Relaxed structures: P63/mmc Dy(0001) on P-3m1 SrMg2Sb2(0001)

7 cells of Dy(0001) on 4 of SrMg2Sb2(0001), with [41-50] along [11-20]; the film is strained by −1.6% and −1.6% in the plane and +1.3% along its normal. The learned potential PET-MAD placed the film on the substrate, for up to three pairs of terminations. DFT then relaxed up to 6 Å on each side of the interface, with the rest of the substrate held and the rest of the film rigid, and the same atoms of each slab alone.

The interface (Dy35Mg24Sb24Sr12), relaxed in r2SCAN+rVV10:
95
Lattice="9.4272 0 0 -4.7136 8.1642 0 0 0 48" pbc="T T F"
Mg 2.353 1.365 6.6
Mg 7.067 1.365 6.6
Mg -0.004 5.447 6.6
Mg 4.71 5.447 6.6
Sb -0.002 2.724 7.155
Sb 4.712 2.724 7.155
Sb -2.359 6.806 7.155
Sb 2.355 6.806 7.155
Sr 0.002 0.002 9.262
Sr 4.716 0.002 9.262
Sr -2.354 4.084 9.262
Sr 2.359 4.084 9.262
Sb 2.357 1.361 11.252
Sb 7.07 1.361 11.252
Sb 0 5.443 11.252
Sb 4.714 5.443 11.252
Mg 0 2.721 12.149
Mg 4.714 2.721 12.149
Mg -2.357 6.803 12.149
Mg 2.357 6.803 12.149
Mg 2.357 1.361 14.153
Mg 7.07 1.361 14.153
Mg 0 5.443 14.153
Mg 4.714 5.443 14.153
Sb 0 2.721 15.049
Sb 4.714 2.721 15.049
Sb -2.357 6.803 15.049
Sb 2.357 6.803 15.049
Sr 0 0 17.063
Sr 4.714 0 17.063
Sr -2.357 4.082 17.063
Sr 2.357 4.082 17.063
Sb 2.357 1.361 19.077
Sb 7.07 1.361 19.077
Sb 0 5.443 19.077
Sb 4.714 5.443 19.077
Mg 0 2.721 19.973
Mg 4.714 2.721 19.973
Mg -2.357 6.803 19.973
Mg 2.357 6.803 19.973
Mg 2.357 1.361 21.977
Mg 7.07 1.361 21.977
Mg 0 5.443 21.977
Mg 4.714 5.443 21.977
Sb 0 2.721 22.874
Sb 4.714 2.721 22.874
Sb -2.357 6.803 22.874
Sb 2.357 6.803 22.874
Sr 0.006 0.044 24.836
Sr 2.384 4.056 24.835
Sr -0.039 8.156 24.835
Sr -2.359 4.088 24.981
Sb 2.356 1.352 26.994
Sb 7.629 1.497 27.158
Sb 4.523 4.879 27.175
Sb -0.364 5.875 27.167
Mg 5.008 2.046 27.712
Mg 0.428 3.309 27.684
Mg -3.082 6.859 27.668
Mg 2.388 6.834 27.768
Dy -2.335 4.067 29.407
Dy 0.363 1.22 29.866
Dy 3.216 3.081 29.919
Dy -1.317 7.87 29.911
Dy 0.938 5.384 30.231
Dy 6.52 0.595 30.272
Dy 4.333 6.238 30.256
Dy -0.448 3.507 32.595
Dy 2.34 1.321 32.728
Dy 5.611 2.672 32.664
Dy -2.88 6.008 32.667
Dy 8.417 0.15 32.946
Dy 2.95 4.819 32.943
Dy 0.314 7.204 32.938
Dy 6.376 0.573 35.608
Dy 0.316 1.739 35.608
Dy 3.682 2.905 35.608
Dy 7.049 4.071 35.608
Dy 0.989 5.238 35.608
Dy 4.356 6.404 35.608
Dy -1.704 7.57 35.608
Dy 8.401 0.18 38.507
Dy 2.341 1.346 38.507
Dy 5.707 2.512 38.507
Dy -0.353 3.678 38.507
Dy 3.014 4.845 38.507
Dy -3.046 6.011 38.507
Dy 0.321 7.177 38.507
Dy 6.388 0.566 41.285
Dy 0.328 1.732 41.285
Dy 3.695 2.899 41.285
Dy 7.062 4.065 41.285
Dy 1.001 5.231 41.285
Dy 4.368 6.398 41.285
Dy -1.692 7.564 41.285

The strained slab of P63/mmc Dy(0001) alone (Dy35), relaxed in r2SCAN+rVV10:
35
Lattice="9.4272 0 0 -4.7136 8.1642 0 0 0 25.6" pbc="T T F"
Dy 6.366 0.564 7.218
Dy 0.306 1.731 7.217
Dy 3.674 2.897 7.218
Dy 7.04 4.063 7.218
Dy 0.98 5.229 7.223
Dy 4.347 6.396 7.219
Dy -1.714 7.562 7.218
Dy 8.383 0.18 9.97
Dy 2.323 1.347 9.971
Dy 5.69 2.513 9.971
Dy -0.371 3.679 9.972
Dy 2.997 4.846 9.972
Dy -3.064 6.012 9.971
Dy 0.303 7.179 9.972
Dy 6.376 0.575 12.809
Dy 0.315 1.742 12.809
Dy 3.682 2.908 12.809
Dy 7.049 4.074 12.809
Dy 0.989 5.241 12.809
Dy 4.356 6.407 12.809
Dy -1.705 7.573 12.809
Dy 8.401 0.182 15.707
Dy 2.341 1.349 15.707
Dy 5.707 2.515 15.707
Dy -0.353 3.681 15.707
Dy 3.014 4.848 15.707
Dy -3.046 6.014 15.707
Dy 0.32 7.18 15.707
Dy 6.388 0.569 18.486
Dy 0.328 1.735 18.486
Dy 3.695 2.902 18.486
Dy 7.061 4.068 18.486
Dy 1.001 5.234 18.486
Dy 4.368 6.401 18.486
Dy -1.692 7.567 18.486
